Relaxed crystal structures

YHfRe4 (P63mc), relaxed in r2SCAN:
{"group": "P6_3mc", "cell": {"a": 5.319, "c": 8.727}, "sites": [["Y", "2b", "1/3", "2/3", 0.063], ["Hf", "2b", "1/3", "2/3", 0.4388], ["Re", "2a", 0, 0, 0.0017], ["Re", "6c", 0.8289, 0.1711, 0.2515]]}

YHfRe3Os (P63mc), relaxed in r2SCAN:
{"group": "P6_3mc", "cell": {"a": 5.241, "c": 8.891}, "sites": [["Y", "2b", "1/3", "2/3", 0.063], ["Hf", "2b", "1/3", "2/3", 0.4368], ["Os", "2a", 0, 0, 0.0032], ["Re", "6c", 0.8289, 0.1711, 0.2529]]}

YHfOs4 (P63mc), no spin, relaxed in r2SCAN:
{"group": "P6_3mc", "cell": {"a": 5.228, "c": 8.708}, "sites": [["Y", "2b", "1/3", "2/3", 0.063], ["Hf", "2b", "1/3", "2/3", 0.4298], ["Os", "2a", 0, 0, -0.001], ["Os", "6c", 0.8279, 0.1721, 0.2499]]}

YHfTaB6 (P-6m2), relaxed in r2SCAN:
{"group": "P-6m2", "cell": {"a": 5.473, "c": 3.534}, "sites": [["Y", "1a", 0, 0, 0], ["Hf", "1c", "1/3", "2/3", 0], ["Ta", "1e", "2/3", "1/3", 0], ["B", "6m", 0.3406, 0.0036, 0.5]]}

YHf2Re6 (Cmcm), relaxed in r2SCAN:
{"group": "Cmcm", "cell": {"a": 15.973, "b": 9.158, "c": 8.656}, "sites": [["Y", "8f", 0, 0.3349, 0.0656], ["Hf", "16h", 0.3331, 0.333, 0.0609], ["Re", "4a", 0, 0, 0], ["Re", "8e", 0.328, 0, 0], ["Re", "4c", 0, 0.8242, 0.25], ["Re", "8g", 0.3299, 0.8293, 0.25], ["Re", "8g", 0.0871, 0.0787, 0.25], ["Re", "8g", 0.4145, 0.0931, 0.25], ["Re", "8g", 0.2453, 0.0863, 0.25]]}

YHf2WRe5 (Cmcm), relaxed in r2SCAN:
{"group": "Cmcm", "cell": {"a": 16.06, "b": 9.243, "c": 8.634}, "sites": [["Y", "8f", 0, 0.3329, 0.0659], ["Hf", "16h", 0.3334, 0.3344, 0.0615], ["Re", "4a", 0, 0, 0], ["W", "8e", 0.3295, 0, 0], ["Re", "4c", 0, 0.8275, 0.25], ["Re", "8g", 0.3295, 0.8279, 0.25], ["Re", "8g", 0.0866, 0.0785, 0.25], ["Re", "8g", 0.4151, 0.094, 0.25], ["Re", "8g", 0.2456, 0.0867, 0.25]]}

YHf2Re6 (I41/amd), relaxed in r2SCAN:
{"group": "I4_1/amd", "origin": 1, "cell": {"a": 5.298, "c": 22.561}, "sites": [["Y", "4a", 0, 0, 0], ["Hf", "8e", 0, 0, 0.3338], ["Re", "8c", 0, 0.25, 0.125], ["Re", "16h", 0, 0.2469, 0.4574]]}

YHf2WRe5 (C2221), relaxed in r2SCAN:
{"group": "C222_1", "cell": {"a": 16.013, "b": 9.228, "c": 8.67}, "sites": [["Y", "8c", 0.3345, 0.3352, 0.0611], ["Hf", "8c", 0.666, 0.3335, 0.0638], ["Hf", "8c", 0, 0.333, 0.0616], ["Re", "4a", 0.0047, 0, 0], ["W", "4a", 0.3337, 0, 0], ["W", "4a", 0.6631, 0, 0], ["Re", "4b", 0, 0.8301, 0.25], ["Re", "8c", 0.3351, 0.8281, 0.2522], ["Re", "8c", 0.084, 0.0883, 0.2461], ["Re", "8c", 0.4204, 0.0852, 0.2504], ["Re", "8c", 0.2474, 0.0852, 0.2459]]}

YHf2Re6 (P63/mmc), relaxed in r2SCAN:
{"group": "P6_3/mmc", "cell": {"a": 5.291, "c": 26.097}, "sites": [["Y", "4f", "1/3", "2/3", 0.0208], ["Hf", "4f", "1/3", "2/3", 0.1473], ["Hf", "4f", "1/3", "2/3", 0.6885], ["Re", "2a", 0, 0, 0], ["Re", "4e", 0, 0, 0.1689], ["Re", "12k", 0.8292, 0.6584, 0.0865], ["Re", "6h", 0.1723, 0.3446, 0.25]]}

YHf2Re6 (Cmcm), relaxed in r2SCAN:
{"group": "Cmcm", "cell": {"a": 5.298, "b": 27.55, "c": 8.672}, "sites": [["Y", "8f", 0, 0.7782, 0.0631], ["Hf", "8f", 0, 0.1088, 0.0616], ["Hf", "8f", 0, 0.4457, 0.0631], ["Re", "4a", 0, 0, 0], ["Re", "8f", 0, 0.3374, 0.0021], ["Re", "4c", 0, 0.2764, 0.25], ["Re", "4c", 0, 0.6078, 0.25], ["Re", "4c", 0, 0.9444, 0.25], ["Re", "8g", 0.258, 0.0284, 0.25], ["Re", "8g", 0.2555, 0.3647, 0.25], ["Re", "8g", 0.2598, 0.6922, 0.25]]}
